Relaxed surfaces of TeLi2 (Fm-3m)

Miller indices refer to the conventional cell with roughly a = 6.5 Å. A slab's termination, or an adsorbate's site, needn't be the most stable one. Unless it was free, the lattice is the bulk crystal's, which may come from another functional.

A (110) slab (14 Li and 7 Te atoms), relaxed in r2SCAN+rVV10:
21
Lattice="4.5914 0 0 0 6.4932 0 0 0 28.0342" pbc="T T F"
Te 0 0 7.132
Li 2.296 1.441 7.325
Li 2.296 5.052 7.325
Li 0 1.593 9.418
Te 2.296 3.247 9.412
Li 0 4.9 9.418
Te 0 0 11.735
Li 2.296 1.618 11.725
Li 2.296 4.875 11.725
Li 0 1.624 14.017
Te 2.296 3.247 14.017
Li 0 4.869 14.017
Te 0 0 16.299
Li 2.296 1.618 16.309
Li 2.296 4.875 16.309
Li 0 1.593 18.616
Te 2.296 3.247 18.622
Li 0 4.9 18.616
Li 2.296 1.441 20.709
Li 2.296 5.052 20.709
Te 0 0 20.902

A (111) slab (12 Li and 6 Te atoms), relaxed in r2SCAN+rVV10 with the first 6 atoms held:
18
Lattice="4.5914 0 0 -2.2957 3.9763 0 0 0 34.8788" pbc="T T F"
Li 0 2.651 14.628
Te 2.296 1.325 15.565
Li 0 0 16.502
Li 2.296 1.325 18.377
Te 0 0 19.314
Li 0 2.651 20.251
Li 2.296 1.325 7.382
Te 0 0 8.038
Li 0 2.651 9.036
Li 0 0 10.859
Te 0 2.651 11.822
Li 2.296 1.325 12.751
Li 0 0 22.128
Te 0 2.651 23.057
Li 2.296 1.325 24.02
Li 0 2.651 25.842
Te 2.296 1.325 26.841
Li 0 0 27.497
